Relaxed crystal structures

KBO2 (Cmc21), relaxed in r2SCAN:
{"group": "Cmc2_1", "cell": {"a": 3.761, "b": 13.866, "c": 4.398}, "sites": [["K", "4a", 0, 0.6651, 0.37], ["B", "4a", 0, 0.0521, -0.0959], ["O", "4a", 0, 0.0302, 0.2191], ["O", "4a", 0, 0.1435, 0.8215]]}

KB2AsO6 (Cc), relaxed in r2SCAN:
{"group": "Cc", "cell": {"a": 10.762, "b": 6.947, "c": 6.92, "beta": 123.16}, "sites": [["K", "4a", 0.595, 0.0169, 0.33], ["As", "4a", 0.0018, 0.0126, -0.0075], ["B", "4a", 0.2994, 0.1425, 0.3239], ["B", "4a", 0.2717, 0.796, 0.2428], ["O", "4a", 0.0025, 0.083, 0.7404], ["O", "4a", 0.3536, 0.954, 0.3701], ["O", "4a", 0.159, 0.1845, 0.1534], ["O", "4a", 0.1292, 0.8097, 0.0524], ["O", "4a", 0.3945, 0.2773, 0.4725], ["O", "4a", 0.3262, 0.615, 0.3014]]}

KBO2 (R3), relaxed in PBE:
{"group": "R3", "cell": {"a": 14.063, "c": 4.187}, "sites": [["K", "9b", 0.3482, 0.1939, 0.5], ["B", "9b", 0.1161, 0.0798, -0.012], ["O", "9b", 0.2221, 0.1544, 0.004], ["O", "9b", 0.0771, 0.9654, -0.0186]]}

KVB2O6 (Cc), relaxed in r2SCAN:
{"group": "Cc", "cell": {"a": 11.213, "b": 6.963, "c": 8.029, "beta": 127.32}, "sites": [["K", "4a", 0, 0.0069, 0], ["V", "4a", 0.117, 0.463, 0.3967], ["B", "4a", 0.314, 0.1501, 0.515], ["B", "4a", 0.3364, 0.1886, 0.0989], ["O", "4a", 0.1224, 0.3869, 0.5885], ["O", "4a", 0.2288, 0.2907, 0.3702], ["O", "4a", 0.2513, 0.0326, 0.9727], ["O", "4a", 0.2783, 0.3671, 0.0385], ["O", "4a", 0.4525, 0.1912, 0.6857], ["O", "4a", 0.478, 0.165, 0.2798]]}
